Relaxed surfaces of Fe2MgO4 (Imma)

Miller indices refer to the conventional cell with roughly a = 5.9 Å, b = 6.0 Å, c = 8.3 Å. A slab's termination, or an adsorbate's site, needn't be the most stable one. Unless it was free, the lattice is the bulk crystal's, which may come from another functional.

A (110) slab with H added as an adsorbate (16 Fe, 1 H, 8 Mg and 32 O atoms, net moment 1 μB), relaxed in r2SCAN with the first 15 atoms held:
57
Lattice="8.3267 0 0 0 8.3563 0 0 0 22.6761" pbc="T T F"
Fe 2.538 1.646 6.817
O 2.332 4.14 6.843
O 6.353 0.086 6.916
O 0.037 1.988 6.871
O 4.266 2.342 6.901
O 1.927 8.279 6.901
Mg 6.319 2.112 6.977
O 5.957 4.12 7.029
O 4.132 6.071 6.978
Mg 2.114 6.213 6.974
O 0.128 6.433 7.049
Fe 4.223 4.249 7.072
Fe 8.236 8.348 7.066
Fe 1 3.225 7.896
Fe 5.264 7.295 7.902
O 2.222 2.033 8.908
Fe 8.309 6.3 8.933
O 4.189 0.087 9.036
O 6.165 2.154 9.02
Mg 6.208 4.229 9.041
O 1.996 6.282 9.034
O 0.035 8.322 9.048
Fe 4.239 2.051 9.148
O 4.153 4.098 9.094
O 8.272 4.265 9.057
O 6.348 6.273 9.074
Mg 2.12 8.304 9.118
Fe 7.245 1.052 10.088
Fe 3.068 5.231 10.129
Fe 0.022 4.225 10.96
O 4.161 2.064 11.145
O 8.322 2.185 11.129
O 6.376 4.242 11.104
O 0.021 6.196 11.136
O 4.202 6.349 11.14
Mg 6.28 6.291 11.115
O 6.198 0.001 11.232
O 2.214 0.1 11.153
O 1.926 4.179 11.215
Fe 4.183 0.038 11.323
Mg 2.094 2.133 11.281
Fe 5.208 3.225 12.227
Fe 1.106 7.335 12.246
Fe 8.295 1.89 13.093
Fe 4.127 6.228 13.11
O 4.121 4.311 13.227
O 4.407 8.149 13.203
O 8.263 0.042 13.275
O 1.66 2.42 13.255
O 6.17 6.143 13.273
O 2.26 6.31 13.253
Mg 6.349 8.095 13.252
Mg 2.095 4.295 13.369
O 6.652 2.737 13.465
Fe 7.089 4.616 13.828
O 0.493 4.742 14.596
H 0.691 5.649 14.862

A (110) slab with H added as an adsorbate (16 Fe, 1 H, 8 Mg and 32 O atoms, net moment 1 μB), relaxed in r2SCAN with the first 15 atoms held:
57
Lattice="8.3267 0 0 0 8.3563 0 0 0 22.6761" pbc="T T F"
Fe 2.538 1.646 6.817
O 2.332 4.14 6.843
O 6.353 0.086 6.916
O 0.037 1.988 6.871
O 4.266 2.342 6.901
O 1.927 8.279 6.901
Mg 6.319 2.112 6.977
O 5.957 4.12 7.029
O 4.132 6.071 6.978
Mg 2.114 6.213 6.974
O 0.128 6.433 7.049
Fe 4.223 4.249 7.072
Fe 8.236 8.348 7.066
Fe 1 3.225 7.896
Fe 5.264 7.295 7.902
O 2.222 2.018 8.902
Fe 8.319 6.249 8.933
O 4.173 0.062 9.046
O 6.175 2.156 9.016
Mg 6.255 4.23 9.044
O 2.005 6.282 9.025
O 0.029 8.318 9.039
Fe 4.248 2.055 9.102
O 4.178 4.097 9.08
O 8.31 4.263 9.119
O 6.351 6.281 9.072
Mg 2.094 8.293 9.087
Fe 7.272 1.07 10.08
Fe 3.091 5.233 10.094
O 2.189 0.054 11.13
O 4.135 2.034 11.07
O 0.021 2.179 11.147
O 6.357 4.294 11.084
O 0.012 6.25 11.147
Mg 6.294 6.356 11.113
Fe 4.146 0.008 11.215
O 6.153 0.034 11.174
Mg 2.097 2.107 11.172
O 2.011 4.159 11.178
Fe 0.036 4.274 11.163
O 4.207 6.318 11.184
Fe 5.166 3.238 12.095
Fe 1.05 7.378 12.281
Fe 0.125 2.018 13.107
Fe 3.991 6.321 13.133
Mg 6.208 0.341 13.164
O 1.914 2.27 13.201
O 0.002 4.099 13.219
Mg 2.108 4.22 13.226
O 4.349 8.149 13.158
O 8.188 0.114 13.264
O 2.146 6.234 13.291
O 6.344 2.323 13.391
O 4.339 4.43 13.368
O 6.358 6.234 13.431
H 7.21 6.634 13.672
Fe 6.531 4.282 13.8

A (110) slab with H added as an adsorbate (16 Fe, 1 H, 8 Mg and 32 O atoms, net moment 1 μB), relaxed in r2SCAN with the first 15 atoms held:
57
Lattice="8.3267 0 0 0 8.3563 0 0 0 22.6761" pbc="T T F"
Fe 2.538 1.646 6.817
O 2.332 4.14 6.843
O 6.353 0.086 6.916
O 0.037 1.988 6.871
O 4.266 2.342 6.901
O 1.927 8.279 6.901
Mg 6.319 2.112 6.977
O 5.957 4.12 7.029
O 4.132 6.071 6.978
Mg 2.114 6.213 6.974
O 0.128 6.433 7.049
Fe 4.223 4.249 7.072
Fe 8.236 8.348 7.066
Fe 1 3.225 7.896
Fe 5.264 7.295 7.902
O 2.223 2.02 8.897
Fe 8.313 6.251 8.941
O 4.17 0.071 9.027
O 6.175 2.164 9.023
O 2 6.276 9.015
O 0.014 8.316 9.039
Fe 4.246 2.103 9.111
O 4.188 4.109 9.083
Mg 6.246 4.225 9.088
O 8.287 4.252 9.118
O 6.336 6.264 9.079
Mg 2.075 8.293 9.071
Fe 7.266 1.072 10.096
Fe 3.093 5.238 10.096
O 2.211 0.04 11.102
Fe 4.162 0.011 11.067
O 4.151 2.041 11.062
O 0.043 2.178 11.118
Fe 0.091 4.237 11.129
O 0.007 6.226 11.121
O 4.193 6.354 11.143
Mg 6.279 6.376 11.104
O 6.128 0.031 11.17
Mg 2.106 2.082 11.17
O 2.027 4.14 11.157
O 6.364 4.293 11.265
Fe 5.209 3.072 12.298
Fe 1.083 7.322 12.266
Fe 0.097 1.979 13.109
Fe 4.062 6.215 13.1
Mg 6.277 0.119 13.207
O 8.283 0.091 13.2
O 1.933 2.19 13.2
O 0.102 4.075 13.202
Mg 2.147 4.161 13.225
O 4.225 8.345 13.183
O 4.211 4.311 13.306
O 2.214 6.223 13.282
O 5.999 6.457 13.281
O 6.442 2.145 13.351
Fe 6.745 4.761 13.399
H 3.491 0.564 13.465

A (110) slab with H added as an adsorbate (16 Fe, 1 H, 8 Mg and 32 O atoms, net moment 1 μB), relaxed in r2SCAN with the first 15 atoms held:
57
Lattice="8.3267 0 0 0 8.3563 0 0 0 22.6761" pbc="T T F"
Fe 2.538 1.646 6.817
O 2.332 4.14 6.843
O 6.353 0.086 6.916
O 0.037 1.988 6.871
O 4.266 2.342 6.901
O 1.927 8.279 6.901
Mg 6.319 2.112 6.977
O 5.957 4.12 7.029
O 4.132 6.071 6.978
Mg 2.114 6.213 6.974
O 0.128 6.433 7.049
Fe 4.223 4.249 7.072
Fe 8.236 8.348 7.066
Fe 1 3.225 7.896
Fe 5.264 7.295 7.902
O 2.213 2.019 8.903
Fe 8.308 6.26 8.932
O 4.175 0.081 9.009
O 6.185 2.167 9.021
O 1.995 6.265 9.019
O 0.023 8.31 9.038
Fe 4.262 2.053 9.108
O 4.186 4.098 9.082
Mg 6.237 4.224 9.084
O 8.285 4.25 9.121
O 6.34 6.26 9.082
Mg 2.103 8.276 9.077
Fe 7.261 1.058 10.083
Fe 3.102 5.237 10.096
O 2.173 0.068 11.103
Mg 2.081 2.103 11.063
O 4.13 2.062 11.063
O 0.033 2.18 11.126
Fe 0.084 4.265 11.101
O 0.003 6.227 11.147
O 4.182 6.36 11.143
Mg 6.26 6.381 11.107
Fe 4.138 0.042 11.238
O 6.147 0.038 11.168
O 2.016 4.136 11.161
O 6.378 4.29 11.274
Fe 5.159 3.121 12.285
Fe 1.074 7.347 12.272
Fe 8.27 1.999 13.064
Fe 4.061 6.323 13.118
O 4.229 8.27 13.141
Mg 6.237 0.078 13.218
O 8.287 0.141 13.234
O 1.997 2.202 13.197
O 0.144 3.987 13.239
Mg 2.17 4.225 13.201
O 6.377 2.141 13.338
O 4.198 4.354 13.306
O 2.185 6.236 13.274
O 6.057 6.411 13.289
Fe 6.785 4.74 13.407
H 2.56 1.48 13.513

A (110) slab (16 Fe, 8 Mg and 32 O atoms), relaxed in r2SCAN with the first 15 atoms held:
56
Lattice="8.3267 0 0 0 8.3563 0 0 0 22.6761" pbc="T T F"
Fe 2.538 1.646 6.817
O 2.332 4.14 6.843
O 6.353 0.086 6.916
O 0.037 1.988 6.871
O 4.266 2.342 6.901
O 1.927 8.279 6.901
Mg 6.319 2.112 6.977
O 5.957 4.12 7.029
O 4.132 6.071 6.978
Mg 2.114 6.213 6.974
O 0.128 6.433 7.049
Fe 4.223 4.249 7.072
Fe 8.236 8.348 7.066
Fe 1 3.225 7.896
Fe 5.264 7.295 7.902
O 2.212 2.017 8.902
Fe 8.311 6.271 8.931
O 4.177 0.078 9.01
O 6.178 2.171 9.021
O 1.994 6.262 9.019
O 0.026 8.312 9.039
Fe 4.254 2.052 9.115
O 4.183 4.097 9.083
Mg 6.232 4.226 9.081
O 8.281 4.258 9.114
O 6.344 6.261 9.084
Mg 2.107 8.276 9.073
Fe 7.265 1.071 10.083
Fe 3.101 5.234 10.099
O 2.178 0.043 11.095
O 4.12 2.048 11.071
Mg 2.07 2.077 11.108
O 0.021 2.208 11.101
Fe 0.093 4.255 11.071
O 4.19 6.348 11.143
Mg 6.269 6.387 11.104
Fe 4.146 0.032 11.245
O 6.158 0.04 11.164
O 2.014 4.134 11.163
O 0.011 6.224 11.179
O 6.374 4.29 11.283
Fe 5.164 3.08 12.296
Fe 1.1 7.367 12.282
Fe 0.058 2.054 13.11
Fe 4.072 6.313 13.117
O 4.284 8.226 13.13
Mg 6.275 0.091 13.209
O 8.294 0.228 13.21
O 1.799 2.189 13.157
Mg 2.153 4.193 13.209
O 6.487 2.154 13.334
O 0.101 3.965 13.285
O 4.196 4.325 13.309
O 2.192 6.22 13.271
O 6.08 6.39 13.287
Fe 6.711 4.674 13.361
